Relaxed point defects in BeGeSb2 (I-42d)

Each is one defect in a periodic cell, named by the atoms that it adds and removes. Nearby atoms may have rearranged, and its site needn't be the most stable one. Unless it was free, the lattice is the bulk crystal's, which may come from another functional.

One Ge vacancy (Be16Ge15Sb32), relaxed in r2SCAN+rVV10:
63
Lattice="-11.6911 0 0 0 -11.6911 0 17.5366 17.5366 11.744" pbc="T T T"
Ge -8.77 -8.779 0.015
Be 0 -5.846 0
Ge -2.921 -2.912 0.015
Be -5.846 0 0
Be 0 0 0.018
Sb -7.127 -7.299 1.47
Sb -1.275 -7.349 1.484
Sb -4.564 -4.393 1.47
Sb 1.275 -4.343 1.484
Sb -7.149 -1.453 1.471
Sb -1.29 -1.441 1.508
Sb 1.29 1.441 1.508
Sb -4.542 1.453 1.471
Ge -2.911 -5.856 2.936
Ge 2.911 -5.835 2.936
Be -5.855 -2.917 2.929
Be -5.836 2.917 2.929
Be 0.026 -2.856 3.011
Ge 2.866 -0.068 3.017
Ge -2.866 0.068 3.017
Be -0.026 2.856 3.011
Sb -1.459 -4.202 4.408
Sb 4.36 -4.184 4.403
Sb -4.378 -1.627 4.383
Sb 4.378 1.627 4.383
Sb -4.36 4.184 4.403
Sb 1.459 4.202 4.408
Sb 1.32 -1.494 4.621
Sb -1.32 1.494 4.621
Be -2.906 -2.877 5.866
Be 2.877 -2.906 5.878
Ge 5.846 0 5.862
Be -2.877 2.906 5.878
Be 2.906 2.877 5.866
Ge 0 5.846 5.882
Ge 5.846 5.846 5.872
Sb 1.494 1.32 7.123
Sb 10.197 10.371 7.123
Sb 7.489 1.459 7.336
Sb 4.184 4.36 7.34
Sb 7.507 7.331 7.34
Sb 4.202 10.232 7.336
Sb 10.064 4.378 7.361
Sb 1.627 7.313 7.361
Ge 11.759 2.866 8.727
Ge 11.623 8.825 8.727
Be 2.856 11.717 8.733
Be 8.835 11.666 8.733
Ge 5.835 2.911 8.808
Be 2.917 5.836 8.815
Be 8.774 5.855 8.815
Ge 5.856 8.78 8.808
Sb 13.132 10.401 10.236
Sb 10.25 12.981 10.236
Sb 13.144 4.542 10.273
Sb 7.299 4.564 10.274
Sb 4.393 7.127 10.274
Sb 10.238 7.149 10.273
Sb 7.349 10.416 10.26
Sb 4.343 12.966 10.26
Ge 14.604 8.77 11.729
Be 11.691 11.691 11.726
Ge 8.779 14.612 11.729

One interstitial H atom (Be12Ge12HSb24, atomic moments summing to 0.5 μB), loosely relaxed in r2SCAN+rVV10:
49
Lattice="2.9228 -8.7683 -5.872 2.9228 8.7683 -5.872 8.7683 -2.9228 5.872" pbc="T T T"
Ge 8.751 0.005 -8.789
Be 5.829 2.935 -8.79
Be 5.876 -3 -8.715
Sb 4.363 1.618 -7.359
Sb 4.356 -4.222 -7.306
Sb 7.287 -1.639 -7.321
Ge 5.848 -5.842 -5.856
Be 8.75 -2.943 -5.878
Ge 5.832 0.002 -5.863
Be 8.755 2.915 -5.864
Ge 11.667 0.011 -5.847
Ge 5.804 5.865 -5.837
Sb 13.551 -4.596 -4.622
Sb 4.204 -7.288 -4.383
Sb 7.466 -4.375 -4.379
Sb 4.203 -1.477 -4.41
Sb 10.064 -1.527 -4.414
Sb 7.51 1.415 -4.399
Sb 4.191 4.328 -4.388
Ge 11.73 -2.991 -2.971
Be 2.951 0.01 -2.968
Be 8.752 -5.856 -2.926
Ge 5.815 -2.933 -2.914
Be 8.768 -0.083 -2.948
Ge 5.877 2.885 -2.948
Ge 11.662 2.935 -2.899
Be 8.763 5.843 -2.924
Sb 7.293 -7.126 -1.451
Sb 10.209 -4.563 -1.463
Sb 1.497 -1.25 -1.496
Sb 7.289 -1.301 -1.455
Sb 10.172 1.245 -1.499
Sb 4.379 1.288 -1.461
Sb 7.282 4.556 -1.479
Sb 10.205 -10.392 -1.444
Sb 4.339 -4.556 -1.425
Be 11.656 -5.851 0.006
Ge 8.747 -2.932 0.014
Be 5.823 -0.017 -0.001
Be 11.637 -0.019 -0.012
Be 0.054 0.066 -0.044
Ge 8.706 2.88 -0.026
H 11.522 3.007 0.264
Sb 10.374 -7.289 1.5
Sb 7.11 -4.398 1.487
Sb 4.541 -1.455 1.495
Sb 10.375 -1.464 1.478
Sb 7.09 1.443 1.479
Ge 8.743 0.003 2.946

One interstitial H atom (Be32Ge32HSb64, charge +1), relaxed in r2SCAN+rVV10:
129
Lattice="11.6911 11.6911 0 -11.6911 11.6911 0 0 11.6911 11.744" pbc="T T T"
Be -5.852 5.863 -0.001
Be 5.844 5.87 0.002
Ge -2.915 8.756 0.008
Ge 2.925 8.772 0
Be 0.001 11.711 0.001
Be 5.842 11.708 0
Ge -2.923 14.607 0.003
Ge 2.918 14.61 0.006
Ge 8.742 14.619 0.007
Be -0.001 17.555 0.002
Ge 2.914 20.445 0.008
Sb -10.221 12.996 1.326
Sb -1.291 4.403 1.424
Sb -7.091 10.195 1.425
Sb -4.554 7.292 1.482
Sb 1.276 7.321 1.477
Sb -1.284 10.236 1.453
Sb 4.558 10.236 1.455
Sb -4.561 13.152 1.485
Sb 1.276 13.156 1.487
Sb 7.111 13.158 1.489
Sb -7.12 16.091 1.473
Sb -1.286 16.077 1.451
Sb 4.556 16.08 1.451
Sb -4.576 19.001 1.494
Sb 1.274 18.995 1.494
Sb -1.321 21.899 1.473
H -10.424 14.272 2.638
Ge 2.902 5.855 2.935
Be -5.834 8.762 2.935
Be -0.008 8.789 2.935
Be 5.828 8.785 2.941
Ge -2.928 11.685 2.942
Ge 2.911 11.685 2.94
Ge 8.737 11.679 2.942
Be -5.845 14.623 2.936
Be -0.011 14.63 2.936
Be 5.83 14.634 2.939
Ge -2.933 17.527 2.935
Ge 2.916 17.527 2.944
Ge 8.765 17.525 2.95
Be -0.02 20.46 2.941
Be 11.573 14.715 3.021
Ge 2.997 23.297 2.985
Sb -1.476 7.499 4.402
Sb 1.452 10.047 4.407
Sb -4.396 10.053 4.404
Sb -7.305 13.34 4.413
Sb -1.467 13.33 4.406
Sb 4.373 13.329 4.405
Sb -4.392 15.894 4.407
Sb 1.452 15.889 4.406
Sb 7.303 15.883 4.406
Sb -7.318 19.173 4.411
Sb -1.476 19.165 4.413
Sb 4.388 19.169 4.401
Sb -4.401 21.733 4.417
Sb 1.446 21.712 4.412
Sb -1.469 24.977 4.422
Sb -10.251 15.963 4.464
Be -2.933 8.793 5.873
Be 2.916 8.788 5.873
Ge -0.006 11.687 5.874
Ge 5.834 11.69 5.879
Be -8.782 14.63 5.873
Be -2.925 14.631 5.869
Be 2.92 14.631 5.871
Be 8.774 14.624 5.868
Ge -5.854 17.529 5.875
Ge -0.005 17.528 5.877
Ge 5.849 17.53 5.875
Ge 11.643 17.582 5.927
Be -2.925 20.476 5.876
Be 2.935 20.467 5.872
Ge 0.015 23.363 5.893
Ge 5.837 23.376 5.881
Sb -4.221 13.165 7.319
Sb 1.633 13.154 7.322
Sb -10.058 19.025 7.348
Sb -4.216 19.001 7.323
Sb 1.637 18.998 7.319
Sb 7.482 19.004 7.324
Sb -4.204 24.839 7.319
Sb 1.64 24.85 7.335
Sb -1.654 10.242 7.356
Sb -7.5 16.082 7.355
Sb -1.652 16.079 7.357
Sb 4.204 16.076 7.351
Sb -7.493 21.919 7.36
Sb -1.641 21.914 7.363
Sb 4.196 21.921 7.361
Sb -1.66 27.76 7.373
Be -2.953 11.71 8.797
Be 2.91 11.709 8.805
Ge -0.009 14.611 8.801
Ge 5.863 14.624 8.792
Be -2.936 17.554 8.806
Be 2.925 17.557 8.799
Be 8.753 17.558 8.813
Ge -5.856 20.452 8.815
Ge 0.003 20.452 8.813
Ge 5.836 20.451 8.81
Ge 11.664 20.475 8.828
Be -2.926 23.397 8.807
Be 2.917 23.398 8.812
Ge -0.007 26.301 8.817
Ge 5.828 26.304 8.809
Be 2.904 29.243 8.81
Sb -7.272 24.649 10.237
Sb -1.506 12.998 10.257
Sb -4.4 16.258 10.271
Sb 1.452 16.261 10.259
Sb -7.319 18.812 10.274
Sb -1.465 18.814 10.267
Sb 4.377 18.817 10.278
Sb -10.232 22.116 10.3
Sb -4.376 22.086 10.274
Sb 1.457 22.101 10.279
Sb 7.294 22.098 10.274
Sb -1.466 24.658 10.277
Sb 4.378 24.663 10.28
Sb -4.388 27.946 10.286
Sb 1.454 27.943 10.282
Sb -1.469 30.508 10.284
Ge 3.005 14.656 11.67
Be 0.01 17.565 11.734
Ge 8.746 20.446 11.741
Be -5.827 23.399 11.736
Be 11.57 23.371 11.721

One interstitial H atom (Be32Ge32HSb64, charge -1), relaxed in r2SCAN+rVV10:
129
Lattice="11.6911 11.6911 0 -11.6911 11.6911 0 0 11.6911 11.744" pbc="T T T"
Be -5.842 5.85 0
Be 5.848 11.72 0
Ge 2.941 14.614 0
Ge 8.75 14.602 0.002
H -0.036 20.418 0.256
Sb -1.091 21.771 1.327
Sb -1.284 4.377 1.444
Sb -1.285 10.231 1.445
Sb 4.566 10.227 1.444
Sb -7.119 16.075 1.447
Sb -1.285 16.06 1.446
Sb 1.139 19.1 1.391
Sb -4.561 7.307 1.479
Sb 1.289 7.303 1.477
Sb -7.12 10.229 1.457
Sb 7.126 13.145 1.502
Sb -10.403 13.167 1.485
Sb -4.57 13.151 1.477
Sb 1.286 13.158 1.47
Sb 4.576 16.073 1.47
Sb -4.572 18.996 1.477
Ge 2.885 17.594 2.828
Ge -2.84 23.301 2.796
Be -0.008 2.937 2.943
Ge -2.92 5.834 2.926
Be -5.845 8.781 2.939
Be 0.001 8.784 2.925
Be 5.853 8.789 2.936
Ge -2.924 11.688 2.93
Ge 2.926 11.686 2.92
Be -5.844 14.63 2.937
Be 0.013 14.635 2.936
Be 5.851 14.627 2.935
Ge -8.759 17.528 2.932
Ge -2.919 17.532 2.925
Ge 2.921 23.371 2.936
Be 0.009 20.469 3.056
Sb -1.459 7.48 4.393
Sb -4.382 10.047 4.399
Sb 1.465 10.048 4.392
Sb -7.305 13.326 4.402
Sb -1.454 13.332 4.394
Sb 4.386 13.326 4.397
Sb -10.227 15.89 4.398
Sb -4.375 15.892 4.4
Sb 1.498 15.921 4.36
Sb 7.316 15.887 4.404
Sb 4.381 19.141 4.371
Sb -7.297 19.175 4.398
Sb -1.478 19.162 4.44
Sb -4.354 21.766 4.357
Sb -1.484 24.982 4.359
Sb 1.488 21.742 4.45
Be 2.923 14.644 5.848
Ge -5.827 23.366 5.841
Be -2.902 26.3 5.849
Be -2.918 8.783 5.864
Be 2.928 8.782 5.86
Ge -5.841 11.684 5.869
Ge 0 11.683 5.861
Be -8.763 14.631 5.871
Be -2.913 14.628 5.87
Ge -11.682 17.534 5.864
Ge -5.841 17.527 5.867
Ge 0.014 17.51 5.858
Ge 5.845 17.532 5.853
Be -2.946 20.49 5.867
Be 2.963 20.456 5.873
Ge -0.01 23.389 5.862
Sb -1.642 10.231 7.347
Sb -4.202 13.155 7.323
Sb 1.643 13.166 7.299
Sb 4.211 16.077 7.344
Sb -10.053 19.011 7.324
Sb -4.21 19.004 7.324
Sb 1.642 18.992 7.314
Sb 7.481 18.994 7.311
Sb -7.469 21.922 7.329
Sb -1.639 21.924 7.347
Sb -4.203 24.839 7.309
Sb 1.636 24.844 7.319
Sb -1.633 27.753 7.33
Sb -7.484 16.079 7.356
Sb -1.63 16.074 7.354
Sb 4.211 21.918 7.353
Ge -0.002 8.774 8.814
Be -2.924 11.704 8.81
Be 2.947 11.725 8.76
Ge 0.003 14.597 8.806
Ge 5.851 14.604 8.793
Be 8.754 17.535 8.761
Be -8.771 17.561 8.808
Be -2.92 17.555 8.799
Be 2.925 17.551 8.799
Ge -5.854 20.449 8.808
Ge 0.002 20.449 8.794
Ge 5.856 20.459 8.806
Be -2.923 23.399 8.8
Be 2.92 23.396 8.798
Ge 0.005 26.302 8.804
Ge 5.847 26.298 8.805
Sb -10.191 22.137 10.224
Sb -1.491 30.481 10.226
Sb -1.463 12.969 10.283
Sb 1.469 16.244 10.269
Sb -4.378 16.255 10.266
Sb -7.314 18.819 10.292
Sb -1.454 18.814 10.27
Sb 4.391 18.814 10.266
Sb -4.385 22.095 10.268
Sb 1.461 22.091 10.268
Sb 7.307 22.095 10.287
Sb -7.3 24.661 10.264
Sb -1.46 24.662 10.271
Sb 4.38 24.657 10.268
Sb -4.381 27.94 10.262
Sb 1.465 27.943 10.279
Be 0.057 11.741 11.708
Be 0.007 17.546 11.738
Be 5.851 17.547 11.735
Ge -2.921 20.449 11.733
Ge 2.926 20.448 11.734
Ge -8.776 20.487 11.733
Be -5.845 23.394 11.739
Be 0.005 23.397 11.736
Ge -8.758 26.296 11.74
Ge -2.931 26.292 11.738
Be -0.047 29.213 11.707
Ge -2.923 32.113 11.723

One interstitial Cu atom (Be32CuGe32Sb64, charge +1), relaxed in r2SCAN+rVV10:
129
Lattice="11.6911 11.6911 0 -11.6911 11.6911 0 0 11.6911 11.744" pbc="T T T"
Ge -2.912 8.76 -0.001
Ge 2.916 8.766 0.001
Ge 2.919 14.613 0.006
Ge 8.781 14.602 0.005
Be 0.049 17.555 0.012
Cu -1.158 19.118 1.26
Sb -1.274 4.385 1.449
Sb -1.277 10.235 1.447
Sb 4.552 10.238 1.446
Sb -7.138 16.073 1.45
Sb 4.593 16.058 1.435
Sb -1.309 21.934 1.418
Sb -4.551 7.306 1.484
Sb 1.276 7.308 1.482
Sb -7.097 10.25 1.455
Sb 7.142 13.138 1.48
Sb -10.407 13.153 1.478
Sb -4.552 13.162 1.489
Sb 1.282 13.154 1.485
Sb -1.285 16.075 1.463
Sb -4.603 18.999 1.489
Sb 1.461 18.986 1.48
Be -0.003 2.932 2.93
Ge 2.909 5.835 2.934
Be -5.838 8.778 2.933
Be -0.004 8.786 2.932
Be 5.82 8.796 2.941
Ge -2.92 11.683 2.935
Ge 2.92 11.689 2.943
Be -5.862 14.624 2.931
Be 0.007 14.626 2.945
Be 5.859 14.613 2.931
Ge -2.953 17.526 2.947
Ge 8.774 17.528 2.937
Be 0.024 20.435 2.896
Ge 2.918 23.373 2.926
Ge 2.994 17.471 2.995
Ge -2.934 23.368 2.963
Sb -1.458 7.483 4.402
Sb -4.381 10.046 4.403
Sb 1.458 10.048 4.401
Sb -7.315 13.319 4.402
Sb -1.465 13.328 4.403
Sb 4.396 13.325 4.402
Sb -10.236 15.887 4.403
Sb -4.415 15.879 4.421
Sb 1.463 15.874 4.419
Sb 7.314 15.888 4.397
Sb -7.319 19.168 4.401
Sb -1.453 19.157 4.407
Sb 4.416 19.169 4.425
Sb -4.397 21.729 4.409
Sb 1.449 21.725 4.374
Sb -1.454 25.015 4.405
Be -2.913 8.784 5.867
Be 2.927 8.792 5.867
Ge 0.009 11.693 5.872
Be -8.766 14.629 5.866
Be -2.917 14.632 5.868
Be 2.945 14.623 5.875
Be 8.776 14.63 5.866
Ge -5.854 17.538 5.881
Ge 0.019 17.519 5.887
Ge 5.876 17.523 5.89
Be -2.916 20.483 5.864
Be 2.917 20.468 5.851
Ge -5.841 23.376 5.882
Ge 0.008 23.368 5.863
Ge 5.845 23.374 5.868
Ge 0.001 29.223 5.873
Sb -1.638 10.236 7.348
Sb -4.213 13.158 7.316
Sb 1.65 13.155 7.322
Sb -10.045 19.002 7.314
Sb -4.189 18.993 7.315
Sb 1.65 19.002 7.325
Sb 7.503 19.007 7.335
Sb 4.189 21.923 7.334
Sb -4.195 24.846 7.322
Sb 1.645 24.84 7.315
Sb -7.49 16.072 7.357
Sb -1.638 16.069 7.358
Sb 4.214 16.078 7.358
Sb -7.481 21.917 7.358
Sb -1.635 21.921 7.352
Sb -1.639 27.767 7.356
Ge 0.02 8.783 8.796
Be -2.92 11.715 8.793
Be 2.935 11.712 8.8
Ge 0.005 14.604 8.807
Be -2.919 17.548 8.807
Be 2.924 17.549 8.806
Be 8.754 17.53 8.814
Be -8.77 17.559 8.802
Ge 5.819 20.449 8.788
Ge -5.824 20.459 8.797
Ge 0.001 20.452 8.807
Be -2.92 23.398 8.803
Be 2.918 23.395 8.8
Ge -5.845 26.296 8.804
Ge -0.001 26.295 8.802
Ge 5.843 26.301 8.81
Sb 7.256 22.137 10.226
Sb -1.459 12.968 10.27
Sb -4.374 16.243 10.275
Sb 1.464 16.249 10.271
Sb -7.279 18.809 10.251
Sb -1.456 18.812 10.271
Sb 4.378 18.818 10.278
Sb -10.217 22.107 10.266
Sb -4.371 22.098 10.275
Sb 1.461 22.099 10.271
Sb -7.298 24.659 10.275
Sb -1.457 24.663 10.274
Sb 4.37 24.669 10.269
Sb -4.394 27.937 10.28
Sb 1.462 27.945 10.266
Sb -1.462 30.529 10.257
Be 0.021 11.709 11.726
Ge 2.925 14.606 11.736
Be 0.007 17.55 11.738
Be 5.834 17.543 11.738
Be -5.825 17.555 11.738
Ge -8.696 20.496 11.694
Ge 8.689 20.479 11.712
Be -5.82 23.411 11.738
Be 0.007 23.402 11.74
Be 5.831 23.41 11.743
Ge -2.922 26.302 11.736

One interstitial Na atom (Be32Ge32NaSb64, charge +1), relaxed in r2SCAN+rVV10:
129
Lattice="11.6911 11.6911 0 -11.6911 11.6911 0 0 11.6911 11.744" pbc="T T T"
Ge -2.921 8.757 0.001
Ge 2.92 8.76 0.004
Be 5.821 11.723 0.001
Ge 2.919 14.604 0.011
Ge 8.77 14.605 0.003
Sb -1.283 4.385 1.448
Sb -1.285 10.228 1.449
Sb 4.557 10.231 1.448
Sb 4.578 16.066 1.44
Sb -1.304 21.983 1.428
Sb -4.563 7.302 1.482
Sb 1.276 7.304 1.483
Sb -7.112 10.239 1.454
Sb -4.569 13.146 1.489
Sb 1.284 13.138 1.486
Sb -10.407 13.162 1.477
Sb 7.123 13.152 1.479
Sb -1.301 16.008 1.464
Sb -7.131 16.072 1.451
Sb -4.597 18.994 1.488
Na -1.492 18.991 1.467
Sb 1.408 18.996 1.476
Be -0.007 2.937 2.93
Ge 2.914 5.834 2.932
Be -5.848 8.775 2.932
Be -0.007 8.78 2.932
Be 5.831 8.789 2.937
Ge -2.928 11.678 2.936
Ge 2.924 11.681 2.943
Be -5.882 14.602 2.931
Be 0.002 14.596 2.947
Be 5.844 14.622 2.932
Ge 8.765 17.528 2.935
Ge 2.91 23.371 2.923
Ge 8.748 11.697 2.953
Ge -3.014 17.428 3.043
Ge 2.966 17.499 2.967
Be 0.043 20.5 2.953
Sb -1.464 7.48 4.4
Sb -4.389 10.039 4.4
Sb 1.458 10.041 4.399
Sb -7.329 13.307 4.404
Sb -1.466 13.311 4.411
Sb 4.392 13.322 4.403
Sb -10.237 15.888 4.4
Sb 1.46 15.876 4.4
Sb 7.305 15.889 4.397
Sb -7.314 19.167 4.397
Sb 4.398 19.171 4.416
Sb -4.389 21.73 4.405
Sb 1.463 21.75 4.419
Sb -1.461 25.023 4.403
Sb -4.468 15.818 4.478
Sb -1.461 19.144 4.467
Be -2.92 8.782 5.863
Be 2.93 8.786 5.863
Ge 0.008 11.681 5.876
Be -8.774 14.626 5.867
Be -2.913 14.608 5.887
Be 2.933 14.623 5.867
Be 8.768 14.628 5.865
Ge -5.869 17.54 5.899
Ge 0.028 17.504 5.903
Ge 5.853 17.523 5.879
Be -2.927 20.481 5.883
Be 2.922 20.465 5.866
Ge -5.841 23.373 5.878
Ge -0.01 23.38 5.878
Ge 5.84 23.367 5.867
Ge -0.001 29.221 5.869
Sb -1.643 10.23 7.345
Sb -4.222 13.147 7.323
Sb 1.645 13.152 7.32
Sb -10.043 18.996 7.309
Sb -4.203 18.996 7.328
Sb 1.651 18.999 7.334
Sb 7.488 19 7.318
Sb 4.186 21.921 7.343
Sb -4.2 24.844 7.321
Sb 1.636 24.841 7.319
Sb -1.643 27.763 7.346
Sb -7.5 16.065 7.363
Sb -1.641 16.065 7.363
Sb 4.203 16.073 7.354
Sb -7.485 21.917 7.353
Sb -1.642 21.918 7.362
Ge 0.021 8.782 8.781
Be -2.918 11.717 8.789
Be 2.927 11.707 8.8
Ge 0.005 14.606 8.807
Ge 5.843 14.605 8.802
Be -2.926 17.545 8.808
Be 2.925 17.545 8.811
Be 8.757 17.542 8.791
Be -8.775 17.552 8.801
Ge -0.005 20.446 8.812
Ge 5.813 20.44 8.782
Ge -5.843 20.455 8.805
Be -2.931 23.393 8.806
Be 2.907 23.392 8.804
Ge -0.016 26.283 8.797
Ge 5.836 26.297 8.816
Sb 7.229 22.159 10.201
Sb 1.47 27.912 10.248
Sb -1.458 30.527 10.215
Sb -1.464 12.976 10.266
Sb -4.383 16.245 10.276
Sb 1.463 16.249 10.276
Sb -7.298 18.807 10.259
Sb -1.465 18.807 10.275
Sb 4.38 18.812 10.282
Sb -10.227 22.105 10.27
Sb -4.383 22.092 10.277
Sb 1.456 22.09 10.276
Sb -1.464 24.647 10.274
Sb -7.302 24.658 10.271
Sb 4.362 24.664 10.273
Sb -4.388 27.941 10.267
Ge 8.681 20.544 11.641
Be 0.015 11.73 11.725
Be 0.003 17.548 11.74
Be 5.844 17.54 11.738
Be -5.838 17.553 11.737
Ge -8.72 20.482 11.71
Be -5.837 23.4 11.738
Be 0.002 23.392 11.742
Ge -8.761 26.298 11.737
Ge -2.944 26.278 11.727
Be 0.056 29.2 11.711

One interstitial S atom (Be12Ge12SSb24, charge -2), loosely relaxed in r2SCAN+rVV10:
49
Lattice="2.9228 -8.7683 -5.872 2.9228 8.7683 -5.872 8.7683 -2.9228 5.872" pbc="T T T"
Be 5.69 -3.148 -8.924
Ge 8.749 -0.051 -8.78
Be 5.816 2.925 -8.778
Sb 7.195 -1.716 -7.383
Sb 4.317 1.744 -7.227
Sb 4.328 -4.189 -7.079
Be 8.746 -2.932 -5.942
Ge 11.679 -0.051 -5.86
Ge 5.788 -0.01 -5.891
Be 8.741 2.839 -5.908
Ge 5.834 -5.861 -5.764
Sb 4.569 4.56 -4.485
Sb 7.549 -4.386 -4.411
Sb 9.965 -1.464 -4.425
Sb 4.171 -1.438 -4.355
Sb 7.456 1.401 -4.424
Sb 4.178 -7.336 -4.344
Sb 13.304 -4.292 -4.334
Be 8.778 -5.871 -2.964
Ge 5.893 -2.91 -2.996
Be 8.747 -0.007 -2.977
Ge 11.65 -2.835 -2.908
Be 2.891 0 -2.921
Ge 5.912 2.94 -2.943
Sb 10.205 1.297 -1.554
Sb 10.252 -10.407 -1.473
Sb 7.328 -7.167 -1.478
Sb 4.456 -4.575 -1.541
Sb 10.232 -4.617 -1.501
Sb 1.482 -1.29 -1.451
Sb 7.317 -1.283 -1.477
Sb 4.329 1.345 -1.509
Sb 7.338 4.607 -1.486
Ge 8.663 -3.074 -0.058
Ge 3.205 -2.792 -0.102
Be 5.878 0.112 -0.092
Be 0.002 -0.002 0.001
Ge 8.82 2.992 -0.014
Be 11.617 -5.805 0.108
Be 11.551 0.15 0.149
Sb 10.26 -1.688 1.43
Sb 7.115 1.536 1.399
Sb 10.372 -7.315 1.492
Sb 7.023 -4.445 1.452
Sb 4.698 -1.314 1.479
S 10.639 1.209 1.667
Ge 8.735 -5.83 2.906
Be 5.864 -2.899 2.91
Ge 8.824 0.081 2.889

One interstitial S atom (Be12Ge12SSb24), loosely relaxed in r2SCAN+rVV10:
49
Lattice="2.9228 -8.7683 -5.872 2.9228 8.7683 -5.872 8.7683 -2.9228 5.872" pbc="T T T"
S 6.01 1.179 -10.029
Be 5.825 -2.91 -8.874
Be 5.55 2.803 -8.808
Sb 4.38 -4.199 -7.381
Sb 7.267 -1.593 -7.407
Sb 4.211 1.634 -7.206
Ge 6.108 -5.708 -6.121
Be 8.83 -2.787 -5.964
Be 2.953 -2.925 -5.879
Be 14.452 -2.871 -5.859
Ge 5.84 0.041 -5.89
Ge 5.819 5.813 -5.925
Sb 13.216 -4.455 -4.459
Sb 7.641 -4.267 -4.463
Sb 4.239 -1.47 -4.423
Sb 10.118 -1.423 -4.424
Sb 7.517 1.457 -4.438
Sb 4.181 4.377 -4.424
Sb 5.309 -6.708 -3.885
Be 8.763 -5.866 -2.973
Ge 5.849 -2.991 -2.976
Be 2.912 -0.025 -2.969
Be 8.785 -0.018 -2.974
Ge 5.868 2.928 -3.022
Ge 11.66 -2.953 -2.924
Ge 6.153 -8.932 -2.818
Sb 4.46 1.234 -1.583
Sb 10.168 -10.391 -1.512
Sb 4.325 -4.687 -1.54
Sb 10.22 -4.602 -1.469
Sb 7.328 -1.339 -1.518
Sb 10.18 1.304 -1.467
Sb 7.28 4.57 -1.517
Sb 1.465 -1.184 -1.374
Sb 7.449 -7.164 -1.344
Be 5.863 -0.074 -0.071
Be 5.868 -5.879 -0.044
Ge 8.761 -2.957 -0.01
Ge 8.648 2.883 -0.029
Ge 8.912 -8.735 0.097
Be 11.563 0.027 0.062
Sb 4.628 -1.581 1.379
Sb 7.068 1.393 1.445
Sb 7.116 -4.409 1.456
Sb 10.358 -1.478 1.487
Sb 10.442 -7.195 1.562
Be 5.851 -2.964 2.893
Ge 8.736 -0.014 2.927
Ge 8.756 -5.766 3

One interstitial S atom (Be12Ge12SSb24, charge +2), loosely relaxed in r2SCAN+rVV10:
49
Lattice="2.9228 -8.7683 -5.872 2.9228 8.7683 -5.872 8.7683 -2.9228 5.872" pbc="T T T"
Be 5.846 -2.94 -8.82
Ge 8.754 0.004 -8.787
Sb 4.401 -4.247 -7.362
Sb 4.413 1.594 -7.406
Sb 7.272 -1.638 -7.339
Ge 5.835 -5.842 -5.854
Be 8.701 -2.903 -5.874
Ge 5.799 -0.029 -5.898
Be 8.712 2.905 -5.89
Be 14.595 -2.89 -5.849
Ge 11.596 0.029 -5.813
Be 3.379 2.973 -5.781
Sb 7.401 1.459 -4.463
Sb 4.214 -7.307 -4.388
Sb 7.48 -4.393 -4.406
Sb 13.35 -4.364 -4.373
Sb 4.207 -1.52 -4.428
Sb 10.006 -1.492 -4.399
Sb 4.431 4.54 -4.352
Be 2.935 -5.835 -2.951
Ge 5.851 -2.937 -2.958
Be 8.625 -0.085 -3.049
Be 8.736 -5.867 -2.946
Ge 11.643 -2.934 -2.942
Be 3.059 -0.027 -2.939
Ge 5.915 2.953 -2.894
Sb 9.862 1.544 -1.778
Sb 7.273 -7.116 -1.458
Sb 10.228 -4.623 -1.488
Sb 4.374 -4.534 -1.478
Sb 7.264 -1.295 -1.453
Sb 4.398 1.341 -1.461
Sb 7.272 4.665 -1.463
Sb 1.476 -1.206 -1.447
Sb 10.108 -10.415 -1.332
Ge 8.646 -3.071 -0.093
Be 11.693 -5.895 -0.033
Ge 3.068 -2.802 -0.012
Be 5.859 0.048 -0.02
Ge 8.679 3.064 0.055
S 10.239 0.39 0.443
Sb 10.406 -7.331 1.451
Sb 7.044 -4.44 1.496
Sb 4.63 -1.361 1.507
Sb 7.109 1.468 1.475
Sb 10.063 -1.778 1.702
Ge 8.856 -5.801 2.918
Be 5.842 -2.897 2.948
Ge 8.612 -0.013 3.086

One interstitial S atom (Be12Ge12SSb24, charge +1, atomic moments summing to 0.6 μB), loosely relaxed in r2SCAN+rVV10:
49
Lattice="2.9228 -8.7683 -5.872 2.9228 8.7683 -5.872 8.7683 -2.9228 5.872" pbc="T T T"
S 5.973 1.164 -10.062
Be 5.82 -2.902 -8.864
Be 5.574 2.801 -8.84
Ge 9.084 -0.176 -8.643
Sb 4.354 -4.178 -7.38
Sb 7.246 -1.589 -7.387
Sb 4.225 1.641 -7.218
Ge 6.11 -5.639 -6.106
Be 8.822 -2.784 -5.953
Be 2.94 -2.9 -5.873
Be 14.465 -2.927 -5.86
Ge 5.835 0.058 -5.88
Ge 5.828 5.78 -5.931
Sb 13.19 -4.472 -4.453
Sb 7.658 -4.262 -4.431
Sb 4.237 -1.459 -4.416
Sb 10.111 -1.414 -4.427
Sb 7.509 1.471 -4.431
Sb 4.178 4.385 -4.426
Sb 5.27 -6.769 -3.927
Be 8.781 -5.875 -2.959
Ge 5.853 -2.972 -2.979
Be 2.909 -0.014 -2.964
Be 8.778 -0.008 -2.975
Ge 5.854 2.935 -3.018
Be 8.768 5.788 -2.965
Ge 11.65 -2.94 -2.929
Ge 11.662 2.984 -2.882
Sb 4.39 -4.72 -1.563
Sb 4.435 1.246 -1.559
Sb 10.195 -10.414 -1.527
Sb 10.213 -4.578 -1.46
Sb 7.317 -1.327 -1.515
Sb 10.166 1.304 -1.469
Sb 7.262 4.573 -1.512
Sb 1.471 -1.221 -1.404
Sb 7.489 -7.179 -1.328
Be 5.854 -0.059 -0.058
Be 5.91 -5.892 -0.037
Ge 8.755 -2.937 -0.01
Be 11.566 0.041 0.042
Ge 8.632 2.882 -0.039
Ge 8.94 -8.766 0.104
Sb 4.635 -1.571 1.379
Sb 7.07 1.392 1.448
Sb 10.439 -7.188 1.547
Sb 7.121 -4.397 1.453
Sb 10.373 -1.476 1.47
Ge 8.751 -0.016 2.918
